Relaxed surfaces of Li2CaSiS4 (I-42m)

Miller indices refer to the conventional cell with roughly a = 6.3 Å, c = 7.3 Å. A slab's termination, or an adsorbate's site, needn't be the most stable one. Unless it was free, the lattice is the bulk crystal's, which may come from another functional.

A (100) slab (4 Ca, 8 Li, 16 S and 4 Si atoms), relaxed in r2SCAN+rVV10:
32
Lattice="6.4111 0 0 0 7.4231 0 0 0 27.1172" pbc="T T F"
S 5.492 1.519 7.423
S 0.919 5.904 7.423
Si 0 0 8.546
Li 3.64 1.402 8.876
Ca 0 3.712 8.923
Li 2.771 6.022 8.876
S 1.428 1.02 9.849
S 4.983 6.403 9.849
S 4.512 2.555 10.77
S 1.899 4.868 10.77
Li 0.111 1.769 11.881
Li 6.3 5.654 11.881
Ca 3.206 0 12.029
Si 3.206 3.712 11.978
S 2.011 2.469 13.214
S 4.4 4.954 13.214
S 5.216 1.242 13.903
S 1.195 6.181 13.903
Si 0 0 15.14
Ca 0 3.712 15.088
Li 3.317 1.942 15.236
Li 3.095 5.481 15.236
S 1.306 1.156 16.348
S 5.105 6.267 16.348
S 4.634 2.691 17.268
S 1.777 4.732 17.268
Ca 3.206 0 18.194
Li 0.434 2.31 18.242
Li 5.977 5.113 18.242
Si 3.206 3.712 18.571
S 2.286 2.193 19.694
S 4.125 5.23 19.694

A (101) slab (6 Ca, 12 Li, 24 S and 6 Si atoms), relaxed in r2SCAN+rVV10:
48
Lattice="6.4111 0 0 0 9.8084 0 0 0 29.576" pbc="T T F"
S 0.902 5.333 7.99
S 4.552 0.698 8.098
Ca 6.333 2.794 8.145
Li 6.3 8.882 8.641
Li 2.812 4.684 9.36
Si 3.289 0.664 9.821
S 2.038 2.415 9.839
Si 6.382 5.599 9.869
S 5.192 7.315 9.899
S 1.922 8.867 9.958
S 5.07 3.932 10.231
Li 3.21 7.211 11.178
Li 0.026 2.078 11.258
S 1.417 5.604 11.463
S 4.477 0.718 11.612
Ca 0.056 8.445 12.276
Ca 3.249 3.446 12.463
S 4.513 6.231 13.042
S 1.297 1.309 13.092
Li 0.104 4.925 13.478
Li 3.268 0.002 13.59
S 5.248 3.156 14.645
S 2.003 8.019 14.58
Si 0.072 1.428 14.822
Si 3.278 6.331 14.754
S 2.042 4.603 14.931
S 5.209 9.548 14.996
Li 0.062 7.757 15.986
Li 3.31 2.834 16.098
S 1.307 1.528 16.534
S 4.503 6.45 16.484
Ca 0.043 4.313 17.113
Ca 3.262 9.123 17.3
S 1.271 7.041 17.964
S 4.622 2.155 18.113
Li 3.232 5.681 18.318
Li 0.004 0.548 18.398
S 1.865 3.827 19.345
S 5.128 8.7 19.618
S 1.987 0.444 19.677
Si 3.176 2.16 19.707
S 5.244 5.344 19.737
Si 0.084 7.095 19.755
Li 6.017 3.075 20.216
Li 3.095 8.685 20.935
Ca 3.128 4.965 21.431
S 1.347 7.061 21.478
S 4.107 2.426 21.586

A (110) slab (3 Ca, 6 Li, 12 S and 3 Si atoms), relaxed in r2SCAN+rVV10:
24
Lattice="5.8589 0 0 -1.1564 5.7436 0 0 0 28.62" pbc="T T F"
Li 3.418 0.904 8.065
S 1.314 1.79 8.111
S 4.347 2.586 9.613
Si 2.228 2.793 9.723
S 1.849 4.889 9.709
Ca -0.98 5.651 9.959
S 1.538 1.953 11.577
Li 5.127 2.681 11.981
Li 1.802 5.717 12.027
S 3.949 4.715 12.558
S 5.196 1.93 14.31
Ca 2.269 2.821 14.31
S 0.961 5.513 14.31
Si 4.704 5.656 14.31
S 3.949 4.715 16.062
Li 5.127 2.681 16.64
Li 1.802 5.717 16.593
S 1.538 1.953 17.043
Ca -0.98 5.651 18.661
Si 2.228 2.793 18.897
S 1.849 4.889 18.911
S 4.347 2.586 19.007
S 1.314 1.79 20.509
Li 3.418 0.904 20.555

A (310) slab (6 Ca, 12 Li, 24 S and 6 Si atoms), relaxed in r2SCAN+rVV10 with the first 20 atoms held:
48
Lattice="7.4231 0 0 -3.7116 10.1369 0 0 0 28.2945" pbc="T T F"
S 1.199 8.568 11.891
Li 1.856 3.041 12.12
Li 5.567 3.041 12.12
S -2.512 7.651 12.349
S 2.512 0.784 12.675
Ca 0 6.082 13.134
Si 3.712 6.082 13.134
S 6.224 1.243 13.592
S 4.911 4.513 13.918
Li -1.856 9.123 14.147
Li 1.856 9.123 14.147
S 1.199 3.596 14.377
S 2.512 6.867 14.702
Si 0 2.027 15.161
Ca 3.712 2.027 15.161
S -1.199 7.325 15.619
S 1.199 0.459 15.945
Li -1.856 5.068 16.175
Li 1.856 5.068 16.175
S 1.199 9.678 16.404
S 5.906 3.777 7.578
S 1.531 5.471 8.174
Li 6.467 1.684 8.367
Si 0.022 4.228 8.951
Ca 3.589 3.835 9.202
S -1.383 9.382 9.553
S 1.011 2.441 9.687
Li 1.255 6.748 10.156
Li -1.862 7.191 10.157
S 4.947 1.449 10.285
S -1.016 5.071 10.654
Si -0.085 10.067 11.046
Ca 0.088 0.078 11.285
S 2.534 5.262 11.576
S 6.233 2.829 16.7
Ca 3.764 7.959 17.142
Si -0.058 8.166 17.205
S 2.752 3.14 17.625
Li 1.889 1.023 18.084
S 1.146 6.672 18.128
Li 4.974 1.38 18.169
S 4.894 5.651 18.573
S -1.36 8.975 18.702
Ca 0.079 4.021 18.992
Si 3.771 3.967 19.406
Li -0.898 7.002 19.772
S 5.279 2.662 20.123
S 2.216 4.363 20.706

A (100) slab (6 Ca, 12 Li, 24 S and 6 Si atoms), relaxed in r2SCAN+rVV10 with the first 16 atoms held:
48
Lattice="6.4111 0 0 0 7.4231 0 0 0 33.5283" pbc="T T F"
S 5.171 1.199 13.921
S 1.24 6.224 13.921
Si 0 0 15.161
Li 3.206 1.856 15.161
Ca 0 3.712 15.161
Li 3.206 5.567 15.161
S 1.24 1.199 16.402
S 5.171 6.224 16.402
S 4.446 2.512 17.127
S 1.965 4.911 17.127
Ca 3.206 0 18.367
Li 0 1.856 18.367
Si 3.206 3.712 18.367
Li 0 5.567 18.367
S 1.965 2.512 19.607
S 4.446 4.911 19.607
S 5.49 1.52 7.426
S 0.921 5.903 7.426
Si 0 0 8.548
Li 3.624 1.419 8.86
Ca 0 3.712 8.942
Li 2.787 6.004 8.86
S 1.419 1.029 9.852
S 4.992 6.394 9.852
S 4.496 2.539 10.773
S 1.915 4.884 10.773
Li 0.078 1.747 11.9
Li 6.333 5.676 11.9
Ca 3.206 0 12.002
Si 3.206 3.712 11.983
S 1.971 2.488 13.201
S 4.44 4.935 13.201
S 5.176 1.224 20.328
S 1.235 6.199 20.328
Si 0 0 21.545
Ca 0 3.712 21.526
Li 3.283 1.965 21.628
Li 3.128 5.459 21.628
S 1.291 1.173 22.755
S 5.12 6.25 22.755
S 4.625 2.682 23.676
S 1.786 4.741 23.676
Ca 3.206 0 24.587
Li 0.419 2.293 24.668
Li 5.992 5.13 24.668
Si 3.206 3.712 24.98
S 2.284 2.192 26.102
S 4.127 5.232 26.102
